Relaxed structures from a DFT study of a neutral Sn atom on Si's site in clean Si(001)-2×1, with its top layer of Ge

They can include metastable forms and reference structures, such as a clean host or a free molecule. Learned potentials proposed many of the starting structures, and made any amorphous part.

A slab (Ge16H32Si207Sn), relaxed in r2SCAN+rVV10 with the first 64 atoms held:
256
Lattice="15.3748 0 0 0 15.3748 0 0 0 32.5" pbc="T T F"
H 1.133 1.922 6
H 2.711 1.922 6
H 4.977 1.922 6
H 6.554 1.922 6
H 8.82 1.922 6
H 10.398 1.922 6
H 12.664 1.922 6
H 14.242 1.922 6
H 1.133 5.766 6
H 2.711 5.766 6
H 4.977 5.766 6
H 6.554 5.766 6
H 8.82 5.766 6
H 10.398 5.766 6
H 12.664 5.766 6
H 14.242 5.766 6
H 1.133 9.609 6
H 2.711 9.609 6
H 4.977 9.609 6
H 6.554 9.609 6
H 8.82 9.609 6
H 10.398 9.609 6
H 12.664 9.609 6
H 14.242 9.609 6
H 1.133 13.453 6
H 2.711 13.453 6
H 4.977 13.453 6
H 6.554 13.453 6
H 8.82 13.453 6
H 10.398 13.453 6
H 12.664 13.453 6
H 14.242 13.453 6
Si 0 1.922 6.968
Si 3.844 1.922 6.968
Si 7.687 1.922 6.968
Si 11.531 1.922 6.968
Si 0 5.766 6.968
Si 3.844 5.766 6.968
Si 7.687 5.766 6.968
Si 11.531 5.766 6.968
Si 0 9.609 6.968
Si 3.844 9.609 6.968
Si 7.687 9.609 6.968
Si 11.531 9.609 6.968
Si 0 13.453 6.968
Si 3.844 13.453 6.968
Si 7.687 13.453 6.968
Si 11.531 13.453 6.968
Si 0 0 8.327
Si 3.844 0 8.327
Si 7.687 0 8.327
Si 11.531 0 8.327
Si 0 3.844 8.327
Si 3.844 3.844 8.327
Si 7.687 3.844 8.327
Si 11.531 3.844 8.327
Si 0 7.687 8.327
Si 3.844 7.687 8.327
Si 7.687 7.687 8.327
Si 11.531 7.687 8.327
Si 0 11.531 8.327
Si 3.844 11.531 8.327
Si 7.687 11.531 8.327
Si 11.531 11.531 8.327
Si 1.922 0 9.682
Si 5.765 0 9.687
Si 9.609 0 9.682
Si 13.453 0.002 9.686
Si 1.922 3.844 9.682
Si 5.766 3.844 9.687
Si 9.609 3.844 9.682
Si 13.453 3.844 9.687
Si 1.922 7.687 9.682
Si 5.765 7.687 9.687
Si 9.609 7.687 9.682
Si 13.453 7.687 9.687
Si 1.922 11.531 9.682
Si 5.766 11.531 9.687
Si 9.609 11.531 9.682
Si 13.453 11.53 9.686
Si 1.922 1.922 11.038
Si 5.766 1.922 11.047
Si 9.609 1.922 11.038
Si 13.453 1.923 11.049
Si 1.922 5.766 11.039
Si 5.766 5.766 11.048
Si 9.609 5.766 11.039
Si 13.453 5.766 11.048
Si 1.922 9.609 11.038
Si 5.766 9.609 11.047
Si 9.609 9.609 11.038
Si 13.453 9.608 11.049
Si 1.922 13.453 11.038
Si 5.766 13.453 11.046
Si 9.609 13.453 11.038
Si 13.453 13.453 11.042
Si 0.006 1.923 12.403
Si 3.839 1.923 12.402
Si 7.693 1.922 12.402
Si 11.525 1.923 12.402
Si 0.006 5.765 12.402
Si 3.839 5.766 12.402
Si 7.693 5.765 12.402
Si 11.526 5.766 12.402
Si 0.006 9.608 12.402
Si 3.838 9.609 12.402
Si 7.693 9.609 12.402
Si 11.525 9.609 12.403
Si 0.003 13.453 12.398
Si 3.839 13.453 12.401
Si 7.692 13.453 12.401
Si 11.529 13.453 12.398
Si 3.84 0 13.76
Si 7.698 0 13.759
Si 0.006 3.844 13.763
Si 3.832 3.844 13.761
Si 7.692 3.844 13.762
Si 11.518 3.845 13.762
Si 0.013 7.686 13.762
Si 3.839 7.688 13.762
Si 7.699 7.687 13.761
Si 11.525 7.687 13.763
Si 0.003 11.533 13.758
Si 3.833 11.531 13.759
Si 7.691 11.531 13.76
Si 11.521 11.533 13.758
Si 0.01 15.373 13.758
Si 11.528 15.373 13.758
Si 5.77 0.001 15.103
Si 13.457 0.002 15.101
Si 1.92 3.845 15.14
Si 5.761 3.844 15.103
Si 9.604 3.844 15.14
Si 13.448 3.845 15.103
Si 1.927 7.687 15.14
Si 5.77 7.688 15.103
Si 9.612 7.686 15.14
Si 13.458 7.687 15.103
Si 1.916 11.536 15.132
Si 5.761 11.531 15.103
Si 9.606 11.535 15.132
Si 13.448 11.529 15.101
Si 1.925 15.371 15.132
Si 9.615 15.37 15.132
Si 13.453 13.453 16.448
Si 1.918 1.916 16.497
Si 5.765 1.923 16.456
Si 9.615 1.914 16.496
Si 13.453 1.924 16.456
Si 1.927 5.766 16.511
Si 5.766 5.766 16.456
Si 9.605 5.765 16.511
Si 13.453 5.766 16.455
Si 1.917 9.617 16.496
Si 5.766 9.609 16.456
Si 9.614 9.615 16.497
Si 13.453 9.607 16.456
Si 1.928 13.454 16.504
Si 5.765 13.453 16.455
Si 9.604 13.452 16.504
Si 3.861 1.916 17.831
Si 7.671 1.911 17.829
Si 11.556 1.924 17.839
Si 15.35 1.923 17.839
Si 3.877 5.766 17.848
Si 7.655 5.765 17.848
Si 11.556 5.765 17.839
Si 15.35 5.766 17.839
Si 3.86 9.62 17.829
Si 7.67 9.615 17.831
Si 11.556 9.608 17.839
Si 15.35 9.607 17.839
Si 3.875 13.453 17.845
Si 7.656 13.453 17.845
Si 11.555 13.45 17.829
Si 15.351 13.455 17.829
Si 3.872 0.002 19.204
Si 7.619 0 19.207
Si 3.895 3.831 19.193
Si 7.678 3.826 19.187
Si 11.59 3.847 19.202
Si 15.358 3.846 19.2
Si 3.853 7.706 19.187
Si 7.636 7.7 19.193
Si 11.548 7.685 19.2
Si 15.316 7.684 19.203
Si 3.912 11.531 19.207
Si 7.659 11.529 19.204
Si 11.591 11.533 19.192
Si 15.353 11.536 19.187
Si 11.553 15.37 19.187
Si 15.315 15.372 19.192
Si 1.9 0.005 20.466
Si 9.632 3.847 20.483
Si 1.946 3.855 20.486
Si 1.899 7.685 20.483
Si 9.585 7.677 20.486
Si 1.943 11.537 20.462
Si 9.631 11.527 20.466
Si 9.588 15.369 20.463
Si 5.794 3.73 20.591
Si 13.481 3.842 20.638
Si 13.425 7.688 20.638
Si 5.738 7.801 20.591
Si 13.48 11.541 20.626
Si 13.426 15.364 20.626
Si 5.792 11.541 20.665
Si 5.739 15.365 20.665
Si 1.921 1.925 21.811
Si 9.619 1.914 21.804
Si 1.89 5.771 21.849
Si 9.642 5.761 21.849
Si 1.912 9.619 21.804
Si 9.611 9.607 21.81
Si 9.609 13.45 21.807
Si 1.923 13.457 21.806
Si 13.456 1.907 22.009
Si 13.453 5.765 22.027
Si 13.45 9.623 22.009
Si 5.766 13.453 22.049
Si 13.453 13.452 22.029
Si 5.765 1.897 22.068
Sn 5.766 5.766 22.15
Si 5.766 9.634 22.069
Si 0.062 1.785 23.286
Si 7.792 1.82 23.318
Si 3.749 2.048 23.33
Si 11.477 2.027 23.29
Si 11.498 5.621 23.322
Si 0.035 5.908 23.321
Si 0.054 9.502 23.291
Si 7.783 9.483 23.33
Si 3.739 9.712 23.318
Si 11.469 9.743 23.285
Si 3.765 13.31 23.313
Si 11.459 13.315 23.302
Si 0.073 13.589 23.301
Si 7.766 13.595 23.313
Si 3.6 5.609 23.494
Si 7.931 5.922 23.494
Ge 0.858 3.837 24.143
Ge 10.673 7.692 24.142
Ge 0.928 11.54 24.119
Ge 8.636 11.547 24.117
Ge 2.896 15.358 24.116
Ge 10.603 15.363 24.117
Ge 8.74 3.823 24.196
Ge 2.79 7.708 24.194
Ge 0.514 0.005 24.912
Ge 8.225 0.012 24.921
Ge 11.126 3.803 24.927
Ge 0.404 7.725 24.927
Ge 3.306 11.519 24.922
Ge 11.018 11.523 24.912
Ge 3.194 3.765 25.019
Ge 8.338 7.767 25.019

A slab (Ge16H32Si207Sn), relaxed in r2SCAN+rVV10 with the first 64 atoms held:
256
Lattice="15.3748 0 0 0 15.3748 0 0 0 32.5" pbc="T T F"
H 1.133 1.922 6
H 2.711 1.922 6
H 4.977 1.922 6
H 6.554 1.922 6
H 8.82 1.922 6
H 10.398 1.922 6
H 12.664 1.922 6
H 14.242 1.922 6
H 1.133 5.766 6
H 2.711 5.766 6
H 4.977 5.766 6
H 6.554 5.766 6
H 8.82 5.766 6
H 10.398 5.766 6
H 12.664 5.766 6
H 14.242 5.766 6
H 1.133 9.609 6
H 2.711 9.609 6
H 4.977 9.609 6
H 6.554 9.609 6
H 8.82 9.609 6
H 10.398 9.609 6
H 12.664 9.609 6
H 14.242 9.609 6
H 1.133 13.453 6
H 2.711 13.453 6
H 4.977 13.453 6
H 6.554 13.453 6
H 8.82 13.453 6
H 10.398 13.453 6
H 12.664 13.453 6
H 14.242 13.453 6
Si 0 1.922 6.968
Si 3.844 1.922 6.968
Si 7.687 1.922 6.968
Si 11.531 1.922 6.968
Si 0 5.766 6.968
Si 3.844 5.766 6.968
Si 7.687 5.766 6.968
Si 11.531 5.766 6.968
Si 0 9.609 6.968
Si 3.844 9.609 6.968
Si 7.687 9.609 6.968
Si 11.531 9.609 6.968
Si 0 13.453 6.968
Si 3.844 13.453 6.968
Si 7.687 13.453 6.968
Si 11.531 13.453 6.968
Si 0 0 8.327
Si 3.844 0 8.327
Si 7.687 0 8.327
Si 11.531 0 8.327
Si 0 3.844 8.327
Si 3.844 3.844 8.327
Si 7.687 3.844 8.327
Si 11.531 3.844 8.327
Si 0 7.687 8.327
Si 3.844 7.687 8.327
Si 7.687 7.687 8.327
Si 11.531 7.687 8.327
Si 0 11.531 8.327
Si 3.844 11.531 8.327
Si 7.687 11.531 8.327
Si 11.531 11.531 8.327
Si 1.922 0.001 9.68
Si 5.766 0 9.688
Si 9.609 0 9.681
Si 13.453 0 9.688
Si 1.922 3.844 9.681
Si 5.765 3.844 9.687
Si 9.609 3.844 9.682
Si 13.453 3.844 9.687
Si 1.922 7.687 9.681
Si 5.766 7.687 9.687
Si 9.609 7.687 9.682
Si 13.453 7.687 9.687
Si 1.921 11.53 9.68
Si 5.765 11.531 9.688
Si 9.609 11.531 9.681
Si 13.453 11.531 9.688
Si 1.922 1.923 11.036
Si 5.765 1.922 11.048
Si 9.609 1.922 11.038
Si 13.453 1.922 11.048
Si 1.922 5.766 11.037
Si 5.765 5.766 11.049
Si 9.609 5.766 11.038
Si 13.453 5.765 11.049
Si 1.922 9.608 11.036
Si 5.765 9.609 11.048
Si 9.609 9.609 11.038
Si 13.453 9.609 11.048
Si 1.922 13.453 11.033
Si 5.765 13.453 11.049
Si 9.609 13.453 11.037
Si 13.454 13.453 11.049
Si 0.007 1.923 12.401
Si 3.837 1.923 12.401
Si 7.693 1.922 12.401
Si 11.525 1.923 12.402
Si 0.007 5.765 12.402
Si 3.837 5.766 12.402
Si 7.694 5.765 12.402
Si 11.525 5.766 12.402
Si 0.007 9.608 12.401
Si 3.837 9.608 12.401
Si 7.693 9.608 12.401
Si 11.525 9.61 12.401
Si 0.01 13.454 12.399
Si 3.834 13.452 12.399
Si 7.694 13.452 12.401
Si 11.524 13.454 12.401
Si 0.009 0.001 13.758
Si 3.825 0 13.757
Si 7.693 -0.001 13.76
Si 11.518 0.001 13.76
Si 0.014 3.844 13.762
Si 3.836 3.845 13.762
Si 7.7 3.843 13.761
Si 11.525 3.844 13.762
Si 0.008 7.686 13.762
Si 3.83 7.687 13.762
Si 7.693 7.687 13.762
Si 11.519 7.688 13.761
Si 0.019 11.532 13.757
Si 3.834 11.53 13.758
Si 7.701 11.53 13.76
Si 11.526 11.532 13.76
Si 1.917 0.003 15.143
Si 9.605 0.001 15.14
Si 13.452 0.002 15.094
Si 1.925 3.844 15.143
Si 5.769 3.843 15.1
Si 9.613 3.843 15.141
Si 13.458 3.845 15.101
Si 1.918 7.687 15.143
Si 5.761 7.686 15.101
Si 9.606 7.688 15.141
Si 13.449 7.688 15.1
Si 1.927 11.528 15.143
Si 5.767 11.529 15.094
Si 9.614 11.53 15.14
Si 13.463 11.537 15.092
Si 5.755 15.369 15.092
Si 5.755 1.914 16.44
Si 13.454 1.92 16.448
Si 5.764 9.611 16.448
Si 13.464 9.618 16.44
Si 5.76 13.449 16.444
Si 13.459 13.457 16.444
Si 1.919 1.925 16.515
Si 9.606 1.923 16.51
Si 1.922 5.766 16.512
Si 5.765 5.764 16.454
Si 9.609 5.766 16.507
Si 13.453 5.767 16.454
Si 1.925 9.606 16.515
Si 9.612 9.609 16.51
Si 1.922 13.453 16.507
Si 9.609 13.453 16.505
Si 3.874 1.917 17.843
Si 7.642 1.909 17.825
Si 11.563 1.919 17.836
Si 15.339 1.93 17.845
Si 3.874 5.76 17.843
Si 7.66 5.763 17.84
Si 11.558 5.768 17.84
Si 15.345 5.771 17.843
Si 3.879 9.601 17.845
Si 7.655 9.612 17.836
Si 11.576 9.622 17.825
Si 15.345 9.614 17.843
Si 3.872 13.449 17.838
Si 7.652 13.445 17.828
Si 11.567 13.461 17.828
Si 15.347 13.457 17.838
Si 15.345 0.004 19.198
Si 3.87 3.84 19.205
Si 7.591 3.829 19.181
Si 11.56 3.842 19.196
Si 15.296 3.854 19.208
Si 3.922 7.677 19.208
Si 7.658 7.689 19.196
Si 11.628 7.702 19.181
Si 15.348 7.691 19.205
Si 3.873 11.527 19.198
Si 7.627 11.533 19.199
Si 11.569 11.544 19.187
Si 15.311 11.537 19.201
Si 3.908 15.369 19.201
Si 7.649 15.362 19.187
Si 11.592 15.373 19.199
Si 9.561 3.719 20.402
Si 9.657 7.811 20.402
Si 1.942 0.001 20.464
Si 1.893 3.84 20.462
Si 1.95 7.692 20.462
Si 1.901 11.531 20.464
Si 9.603 11.562 20.451
Si 9.616 15.343 20.451
Si 13.475 0.007 20.646
Si 5.743 11.524 20.646
Si 13.428 11.542 20.648
Si 5.79 15.363 20.648
Si 5.737 3.837 20.667
Si 13.416 3.857 20.669
Si 5.802 7.673 20.669
Si 13.482 7.694 20.667
Si 1.918 1.922 21.809
Si 9.601 1.863 21.787
Si 1.922 5.766 21.791
Si 1.926 9.611 21.809
Si 9.617 9.667 21.787
Si 1.922 13.454 21.803
Si 9.609 13.453 21.815
Sn 9.609 5.765 21.931
Si 5.768 1.906 22.044
Si 13.448 1.927 22.039
Si 5.77 9.604 22.039
Si 13.451 9.625 22.044
Si 5.768 13.441 22.043
Si 13.45 13.464 22.043
Si 5.742 5.753 22.082
Si 13.476 5.778 22.082
Si 3.766 1.787 23.31
Si 11.429 1.854 23.265
Si 7.774 2.005 23.299
Si 0.071 2.053 23.31
Si 0.109 5.639 23.304
Si 3.735 5.891 23.304
Si 3.773 9.477 23.31
Si 11.444 9.526 23.299
Si 0.078 9.743 23.309
Si 7.789 9.677 23.265
Si 0.077 13.329 23.304
Si 7.762 13.276 23.318
Si 3.766 13.576 23.304
Si 11.456 13.63 23.318
Si 7.566 5.59 23.589
Si 11.653 5.942 23.589
Ge 0.936 0.003 24.119
Ge 2.896 3.834 24.122
Ge 0.947 7.696 24.122
Ge 2.908 11.527 24.118
Ge 10.587 11.578 24.113
Ge 8.631 15.328 24.114
Ge 10.659 3.912 24.19
Ge 8.56 7.619 24.19
Ge 11.007 0.064 24.912
Ge 0.521 3.845 24.922
Ge 3.322 7.686 24.922
Ge 0.528 11.537 24.918
Ge 8.212 11.467 24.912
Ge 3.315 15.368 24.918
Ge 8.249 3.719 25.005
Ge 10.97 7.812 25.005

A slab (Ge16H32Si207Sn), relaxed in r2SCAN+rVV10 with the first 64 atoms held:
256
Lattice="15.3748 0 0 0 15.3748 0 0 0 32.5" pbc="T T F"
H 1.133 1.922 6
H 2.711 1.922 6
H 4.977 1.922 6
H 6.554 1.922 6
H 8.82 1.922 6
H 10.398 1.922 6
H 12.664 1.922 6
H 14.242 1.922 6
H 1.133 5.766 6
H 2.711 5.766 6
H 4.977 5.766 6
H 6.554 5.766 6
H 8.82 5.766 6
H 10.398 5.766 6
H 12.664 5.766 6
H 14.242 5.766 6
H 1.133 9.609 6
H 2.711 9.609 6
H 4.977 9.609 6
H 6.554 9.609 6
H 8.82 9.609 6
H 10.398 9.609 6
H 12.664 9.609 6
H 14.242 9.609 6
H 1.133 13.453 6
H 2.711 13.453 6
H 4.977 13.453 6
H 6.554 13.453 6
H 8.82 13.453 6
H 10.398 13.453 6
H 12.664 13.453 6
H 14.242 13.453 6
Si 0 1.922 6.968
Si 3.844 1.922 6.968
Si 7.687 1.922 6.968
Si 11.531 1.922 6.968
Si 0 5.766 6.968
Si 3.844 5.766 6.968
Si 7.687 5.766 6.968
Si 11.531 5.766 6.968
Si 0 9.609 6.968
Si 3.844 9.609 6.968
Si 7.687 9.609 6.968
Si 11.531 9.609 6.968
Si 0 13.453 6.968
Si 3.844 13.453 6.968
Si 7.687 13.453 6.968
Si 11.531 13.453 6.968
Si 0 0 8.327
Si 3.844 0 8.327
Si 7.687 0 8.327
Si 11.531 0 8.327
Si 0 3.844 8.327
Si 3.844 3.844 8.327
Si 7.687 3.844 8.327
Si 11.531 3.844 8.327
Si 0 7.687 8.327
Si 3.844 7.687 8.327
Si 7.687 7.687 8.327
Si 11.531 7.687 8.327
Si 0 11.531 8.327
Si 3.844 11.531 8.327
Si 7.687 11.531 8.327
Si 11.531 11.531 8.327
Si 1.921 0.001 9.68
Si 5.765 0 9.687
Si 9.609 0 9.681
Si 13.453 0 9.688
Si 1.922 3.844 9.681
Si 5.766 3.844 9.687
Si 9.609 3.844 9.682
Si 13.453 3.844 9.687
Si 1.922 7.687 9.681
Si 5.765 7.687 9.687
Si 9.609 7.687 9.682
Si 13.453 7.687 9.687
Si 1.922 11.53 9.68
Si 5.766 11.531 9.688
Si 9.609 11.531 9.681
Si 13.453 11.531 9.688
Si 1.922 1.923 11.036
Si 5.765 1.922 11.048
Si 9.609 1.922 11.038
Si 13.453 1.922 11.048
Si 1.922 5.766 11.037
Si 5.765 5.765 11.049
Si 9.609 5.766 11.038
Si 13.453 5.766 11.049
Si 1.922 9.608 11.036
Si 5.765 9.609 11.048
Si 9.609 9.609 11.038
Si 13.453 9.609 11.048
Si 1.922 13.453 11.033
Si 5.765 13.453 11.049
Si 9.609 13.453 11.037
Si 13.454 13.453 11.049
Si 0.007 1.923 12.401
Si 3.836 1.924 12.401
Si 7.694 1.922 12.402
Si 11.525 1.922 12.401
Si 0.007 5.765 12.402
Si 3.837 5.766 12.402
Si 7.693 5.765 12.402
Si 11.525 5.766 12.402
Si 0.007 9.607 12.401
Si 3.837 9.608 12.401
Si 7.693 9.609 12.402
Si 11.525 9.609 12.402
Si 0.009 13.451 12.399
Si 3.834 13.454 12.399
Si 7.694 13.453 12.401
Si 11.524 13.453 12.401
Si 0.019 -0.001 13.757
Si 3.834 0.002 13.758
Si 7.701 0 13.76
Si 11.526 0 13.76
Si 0.007 3.844 13.762
Si 3.83 3.845 13.762
Si 7.693 3.844 13.762
Si 11.519 3.844 13.761
Si 0.014 7.686 13.762
Si 3.836 7.687 13.762
Si 7.7 7.687 13.761
Si 11.525 7.687 13.762
Si 0.009 11.529 13.758
Si 3.825 11.532 13.757
Si 7.693 11.531 13.76
Si 11.518 11.531 13.76
Si 1.927 0.003 15.143
Si 5.767 0.002 15.094
Si 9.614 0.001 15.14
Si 1.918 3.844 15.143
Si 5.761 3.845 15.101
Si 9.606 3.843 15.141
Si 13.449 3.843 15.1
Si 1.925 7.687 15.143
Si 5.769 7.688 15.1
Si 9.613 7.688 15.141
Si 13.458 7.686 15.101
Si 1.917 11.528 15.143
Si 5.755 11.537 15.092
Si 9.605 11.53 15.14
Si 13.452 11.529 15.094
Si 13.463 15.368 15.092
Si 5.765 1.92 16.447
Si 13.464 1.914 16.44
Si 5.755 9.618 16.44
Si 13.454 9.611 16.447
Si 13.459 13.449 16.445
Si 5.76 13.457 16.445
Si 1.925 1.925 16.515
Si 9.612 1.922 16.51
Si 1.922 5.766 16.512
Si 5.765 5.767 16.454
Si 9.609 5.765 16.507
Si 13.453 5.764 16.454
Si 1.919 9.606 16.515
Si 9.606 9.608 16.51
Si 1.922 13.453 16.507
Si 9.609 13.453 16.505
Si 3.879 1.929 17.845
Si 7.655 1.919 17.836
Si 11.577 1.908 17.825
Si 15.345 1.918 17.843
Si 3.874 5.77 17.844
Si 7.66 5.768 17.841
Si 11.558 5.763 17.841
Si 15.345 5.761 17.844
Si 3.874 9.613 17.843
Si 7.642 9.623 17.825
Si 11.564 9.612 17.836
Si 15.339 9.602 17.845
Si 11.567 13.445 17.828
Si 15.347 13.449 17.838
Si 3.871 13.456 17.838
Si 7.652 13.461 17.828
Si 3.873 0.004 19.198
Si 7.627 -0.001 19.199
Si 7.658 3.842 19.196
Si 11.628 3.828 19.181
Si 15.348 3.84 19.205
Si 3.922 3.854 19.208
Si 3.87 7.691 19.205
Si 7.59 7.702 19.181
Si 11.56 7.689 19.196
Si 15.297 7.677 19.208
Si 3.908 11.537 19.201
Si 7.649 11.544 19.187
Si 11.592 11.532 19.199
Si 15.346 11.527 19.198
Si 11.569 15.362 19.187
Si 15.311 15.369 19.201
Si 9.657 3.719 20.402
Si 9.561 7.812 20.402
Si 1.901 0.002 20.464
Si 1.95 3.839 20.462
Si 1.894 7.693 20.462
Si 1.942 11.53 20.464
Si 9.616 11.562 20.451
Si 9.603 15.344 20.451
Si 5.743 0.006 20.646
Si 5.79 11.543 20.648
Si 13.475 11.525 20.646
Si 13.429 15.363 20.648
Si 13.482 3.837 20.667
Si 5.802 3.858 20.669
Si 5.737 7.694 20.667
Si 13.416 7.673 20.669
Si 1.926 1.922 21.81
Si 9.617 1.863 21.788
Si 1.922 5.766 21.789
Si 1.918 9.61 21.81
Si 9.601 9.668 21.787
Si 1.922 13.453 21.803
Si 9.609 13.453 21.813
Sn 9.609 5.766 21.93
Si 5.77 1.927 22.039
Si 13.451 1.906 22.044
Si 5.767 9.625 22.044
Si 13.448 9.604 22.039
Si 13.45 13.441 22.043
Si 5.768 13.464 22.043
Si 5.742 5.777 22.082
Si 13.476 5.753 22.081
Si 0.078 1.785 23.311
Si 7.789 1.852 23.266
Si 11.445 2.007 23.3
Si 3.773 2.056 23.311
Si 3.734 5.64 23.303
Si 0.11 5.889 23.303
Si 0.07 9.474 23.311
Si 7.774 9.524 23.299
Si 3.766 9.745 23.31
Si 11.43 9.678 23.265
Si 3.766 13.331 23.303
Si 11.456 13.277 23.317
Si 0.078 13.574 23.303
Si 7.763 13.629 23.317
Si 11.653 5.591 23.589
Si 7.566 5.94 23.589
Ge 2.908 0.006 24.119
Ge 0.947 3.832 24.122
Ge 2.896 7.698 24.122
Ge 0.936 11.524 24.119
Ge 8.631 11.576 24.113
Ge 10.588 15.33 24.113
Ge 8.561 3.91 24.189
Ge 10.659 7.62 24.19
Ge 8.212 0.062 24.912
Ge 3.322 3.847 24.922
Ge 0.521 7.683 24.922
Ge 3.315 11.539 24.918
Ge 11.007 11.469 24.912
Ge 0.528 15.366 24.918
Ge 10.97 3.721 25.005
Ge 8.249 7.81 25.004
